Relaxed structures: Im-3m Na(100) on P4/mmm CoPt(001)

2 cells of Na(100) on 5 of CoPt(001), with [011] along [120]; the film is strained by +1.0% and +1.0% in the plane and −0.9% along its normal. The learned potential PET-MAD placed the film on the substrate, for up to three pairs of terminations. DFT then relaxed up to 6 Å on each side of the interface, with the rest of the substrate held and the rest of the film rigid, and the same atoms of each slab alone.

The interface (Co20Na12Pt20), relaxed in r2SCAN+rVV10:
52
Lattice="2.6719 5.3438 0 -5.3438 2.6719 0 0 0 38.4" pbc="T T F"
Co 0 0 7.071
Co -2.672 2.672 7.071
Co 0 2.672 7.071
Co -2.672 5.344 7.071
Co 0 5.344 7.071
Pt -1.336 1.336 8.927
Pt -4.008 4.008 8.927
Pt -1.336 4.008 8.927
Pt 1.336 4.008 8.927
Pt -1.336 6.68 8.927
Co 0 0 10.782
Co -2.672 2.672 10.782
Co 0 2.672 10.782
Co -2.672 5.344 10.782
Co 0 5.344 10.782
Pt -1.336 1.336 12.638
Pt -4.008 4.008 12.638
Pt -1.336 4.008 12.638
Pt 1.336 4.008 12.638
Pt -1.336 6.68 12.638
Co 0 0 14.493
Co -2.672 2.672 14.493
Co 0 2.672 14.493
Co -2.672 5.344 14.493
Co 0 5.344 14.493
Pt -1.336 1.336 16.331
Pt -4.006 4.006 16.346
Pt -1.334 4.009 16.346
Pt 1.334 4.006 16.346
Pt -1.337 6.682 16.346
Co -0.022 0.018 18.217
Co -0.019 2.65 18.217
Co -2.648 2.652 18.217
Co -2.671 5.345 18.207
Co 0.02 5.366 18.217
Pt -4.001 3.999 19.968
Pt -1.327 4.014 19.969
Pt 1.328 4.001 19.97
Pt -1.341 6.688 19.969
Pt -1.335 1.335 20.08
Na 0.371 2.577 22.315
Na -2.591 3.076 22.32
Na -0.377 5.433 22.318
Na -2.756 7.608 22.326
Na -2.696 5.344 25.222
Na -1.359 1.341 25.29
Na -4.033 2.675 27.388
Na -0.025 4.011 27.388
Na -1.373 1.325 29.451
Na -2.709 5.332 29.451
Na -4.045 2.664 31.522
Na -0.037 4 31.522

The strained slab of Im-3m Na(100) alone (Na12), relaxed in r2SCAN+rVV10:
12
Lattice="2.6719 5.3438 0 -5.3438 2.6719 0 0 0 24" pbc="T T F"
Na -1.366 1.341 6.584
Na -2.702 5.348 6.584
Na -4.039 2.678 8.741
Na -0.031 4.013 8.741
Na -1.367 1.341 10.864
Na -2.703 5.349 10.864
Na -4.038 2.679 13.04
Na -0.03 4.015 13.04
Na -1.378 1.328 15.103
Na -2.714 5.336 15.103
Na -4.049 2.668 17.174
Na -0.042 4.004 17.174

The interface (Co20Na12Pt20), relaxed in r2SCAN+rVV10:
52
Lattice="2.6719 5.3438 0 -5.3438 2.6719 0 0 0 38.4" pbc="T T F"
Pt -1.336 1.336 7.09
Pt -4.008 4.008 7.09
Pt -1.336 4.008 7.09
Pt 1.336 4.008 7.09
Pt -1.336 6.68 7.09
Co 0 0 8.946
Co -2.672 2.672 8.946
Co 0 2.672 8.946
Co -2.672 5.344 8.946
Co 0 5.344 8.946
Pt -1.336 1.336 10.802
Pt -4.008 4.008 10.802
Pt -1.336 4.008 10.802
Pt 1.336 4.008 10.802
Pt -1.336 6.68 10.802
Co 0 0 12.657
Co -2.672 2.672 12.657
Co 0 2.672 12.657
Co -2.672 5.344 12.657
Co 0 5.344 12.657
Pt -1.336 1.336 14.513
Pt -4.008 4.008 14.513
Pt -1.336 4.008 14.513
Pt 1.336 4.008 14.513
Pt -1.336 6.68 14.513
Co -2.657 2.674 16.353
Co 0.001 2.671 16.365
Co -2.688 5.341 16.353
Co 0.021 5.34 16.36
Co 2.651 5.347 16.36
Pt -1.339 1.343 18.232
Pt -4.012 4 18.199
Pt -1.332 4.014 18.196
Pt 1.338 3.999 18.233
Pt -1.336 6.679 18.166
Co -2.691 2.7 20.029
Co -2.651 5.313 20.029
Co 0.004 5.36 20.046
Co -2.677 7.999 20.045
Co -0.001 2.671 20.098
Na -1.583 1.511 22.411
Na 1.583 3.851 22.401
Na -4.049 3.388 22.496
Na -1.297 4.658 22.511
Na -1.329 6.723 25.344
Na 0.011 2.716 25.36
Na -2.664 4.055 27.438
Na 1.344 5.391 27.438
Na -0.004 2.704 29.501
Na -1.34 6.712 29.501
Na -2.675 4.044 31.572
Na 1.332 5.38 31.572
